Relaxed crystal structures

Ni3ZnGa3 (Ia-3d), relaxed in r2SCAN:
{"group": "Ia-3d", "cell": {"a": 11.322}, "sites": [["Ni", "48g", 0.125, 0.3669, 0.8831], ["Zn", "16a", 0, 0, 0], ["Ga", "48f", 0.0112, 0, 0.25]]}

Ce2Ni3Ga5 (Ibam), relaxed in r2SCAN:
{"group": "Ibam", "cell": {"a": 9.989, "b": 12.26, "c": 5.612}, "sites": [["Ce", "8j", 0.2242, 0.3627, 0], ["Ni", "4a", 0, 0, 0.25], ["Ni", "8j", 0.1026, 0.6396, 0], ["Ga", "4b", 0.5, 0, 0.25], ["Ga", "8g", 0, 0.2174, 0.25], ["Ga", "8j", 0.1598, 0.0955, 0]]}

Sr3Ni2Ga3 (C2/m), relaxed in r2SCAN:
{"group": "C2/m", "cell": {"a": 17.408, "b": 4.094, "c": 5.533, "beta": 99.41}, "sites": [["Sr", "2a", 0, 0, 0], ["Sr", "4i", 0.1549, 0, 0.5649], ["Ni", "4i", 0.2217, 0, 0.0762], ["Ga", "2d", 0, 0.5, 0.5], ["Ga", "4i", 0.3455, 0, 0.9324]]}

Sr3Ni2Ga3 (Cmcm), relaxed in r2SCAN:
{"group": "Cmcm", "cell": {"a": 4.168, "b": 11.649, "c": 15.559}, "sites": [["Sr", "8f", 0, 0.4428, 0.1048], ["Sr", "4c", 0, 0.1447, 0.25], ["Ni", "8f", 0, 0.7354, 0.1084], ["Ga", "8f", 0, 0.1795, 0.0384], ["Ga", "4c", 0, 0.8425, 0.25]]}

Ni5Ga6 (Immm), relaxed in r2SCAN:
{"group": "Immm", "cell": {"a": 4.003, "b": 5.833, "c": 11.893}, "sites": [["Ni", "2a", 0, 0, 0], ["Ni", "4i", 0, 0, 0.3257], ["Ni", "4j", 0.5, 0, 0.1661], ["Ga", "4h", 0, 0.2311, 0.5], ["Ga", "8l", 0, 0.2592, 0.1602]]}

Ni5Ga6 (P-3m1), relaxed in r2SCAN:
{"group": "P-3m1", "cell": {"a": 4.043, "c": 9.868}, "sites": [["Ni", "1b", 0, 0, 0.5], ["Ni", "2d", "1/3", "2/3", 0.8275], ["Ni", "2d", "1/3", "2/3", 0.3209], ["Ga", "2d", "1/3", "2/3", 0.0712], ["Ga", "2c", 0, 0, 0.242], ["Ga", "2d", "1/3", "2/3", 0.5794]]}

La2Ni3Ga5 (Ibam), relaxed in r2SCAN:
{"group": "Ibam", "cell": {"a": 10.138, "b": 12.408, "c": 5.662}, "sites": [["La", "8j", 0.2249, 0.3642, 0], ["Ni", "4a", 0, 0, 0.25], ["Ni", "8j", 0.1017, 0.6389, 0], ["Ga", "4b", 0.5, 0, 0.25], ["Ga", "8g", 0, 0.2189, 0.25], ["Ga", "8j", 0.1563, 0.0961, 0]]}
